Relaxed surfaces of AsIr2P2Rh4 (I4mm)

Miller indices refer to the conventional cell with roughly a = 3.9 Å, c = 16.8 Å. A slab's termination, or an adsorbate's site, needn't be the most stable one. Unless it was free, the lattice is the bulk crystal's, which may come from another functional.

A (001) slab (2 As, 4 Ir, 4 P and 8 Rh atoms), relaxed in RPBE with the first 11 atoms held:
18
Lattice="5.6477 0 0 0 5.6477 0 0 0 22.8488" pbc="T T F"
As 0 0 6.117
Ir 1.465 1.467 7.462
Ir 4.182 1.467 7.462
Ir 1.465 4.181 7.462
Ir 4.182 4.181 7.462
P 2.824 0 8.772
P 0 2.824 8.772
Rh 1.412 1.412 10.193
Rh 4.236 1.412 10.193
Rh 1.412 4.236 10.193
Rh 4.236 4.236 10.193
P 0 0 11.592
P 2.824 2.824 11.597
Rh 1.445 1.378 12.896
Rh 4.203 1.378 12.896
Rh 1.445 4.27 12.896
Rh 4.203 4.27 12.896
As 0 2.824 14.189

A (001) slab with N added as an adsorbate (2 As, 4 Ir, 1 N, 4 P and 8 Rh atoms), relaxed in RPBE with the first 11 atoms held:
19
Lattice="5.6477 0 0 0 5.6477 0 0 0 22.8488" pbc="T T F"
As 0 2.824 6.168
Rh 1.446 1.378 7.46
Rh 4.202 1.378 7.46
Rh 1.446 4.27 7.46
Rh 4.202 4.27 7.46
P 0 0 8.772
P 2.824 2.824 8.772
Rh 1.412 1.412 10.156
Rh 4.236 1.412 10.156
Rh 1.412 4.236 10.156
Rh 4.236 4.236 10.156
P 2.826 0 11.538
P 0.001 2.824 11.53
Ir 1.444 1.443 12.956
Ir 4.21 1.443 12.956
Ir 1.444 4.205 12.956
Ir 4.21 4.205 12.956
N 2.824 2.824 13.681
As 0.003 0 14.397

A (001) slab with N added as an adsorbate (2 As, 4 Ir, 1 N, 4 P and 8 Rh atoms), relaxed in RPBE with the first 11 atoms held:
19
Lattice="5.6477 0 0 0 5.6477 0 0 0 22.8488" pbc="T T F"
As 0 0 6.117
Ir 1.465 1.467 7.462
Ir 4.182 1.467 7.462
Ir 1.465 4.181 7.462
Ir 4.182 4.181 7.462
P 2.824 0 8.772
P 0 2.824 8.772
Rh 1.412 1.412 10.193
Rh 4.236 1.412 10.193
Rh 1.412 4.236 10.193
Rh 4.236 4.236 10.193
P 0 0 11.523
P 2.824 2.824 11.529
Rh 1.452 1.372 12.97
Rh 4.197 1.371 12.97
Rh 1.452 4.277 12.97
Rh 4.197 4.276 12.97
N 2.824 0 13.637
As 0 2.824 14.33

A (001) slab with O added as an adsorbate (2 As, 4 Ir, 1 O, 4 P and 8 Rh atoms), relaxed in RPBE with the first 11 atoms held:
19
Lattice="5.6477 0 0 0 5.6477 0 0 0 22.8488" pbc="T T F"
As 0 0 6.117
Ir 1.465 1.467 7.462
Ir 4.182 1.467 7.462
Ir 1.465 4.181 7.462
Ir 4.182 4.181 7.462
P 2.824 0 8.772
P 0 2.824 8.772
Rh 1.412 1.412 10.193
Rh 4.236 1.412 10.193
Rh 1.412 4.236 10.193
Rh 4.236 4.236 10.193
P 0 0 11.541
P 2.824 2.824 11.548
Rh 1.441 1.384 12.963
Rh 4.209 1.382 12.963
Rh 1.441 4.267 12.963
Rh 4.209 4.266 12.963
O 2.825 0.001 13.918
As 0.001 2.825 14.285

A (001) slab with O added as an adsorbate (2 As, 4 Ir, 1 O, 4 P and 8 Rh atoms), relaxed in RPBE with the first 11 atoms held:
19
Lattice="5.6477 0 0 0 5.6477 0 0 0 22.8488" pbc="T T F"
As 0 2.824 6.168
Rh 1.446 1.378 7.46
Rh 4.202 1.378 7.46
Rh 1.446 4.27 7.46
Rh 4.202 4.27 7.46
P 0 0 8.772
P 2.824 2.824 8.772
Rh 1.412 1.412 10.156
Rh 4.236 1.412 10.156
Rh 1.412 4.236 10.156
Rh 4.236 4.236 10.156
P 5.619 2.824 11.547
P 2.802 0 11.608
Ir 1.381 1.445 12.851
Ir 1.381 4.202 12.851
Ir 4.147 1.432 12.988
Ir 4.147 4.216 12.988
As 0.055 0 14.34
O 3.748 2.824 14.337
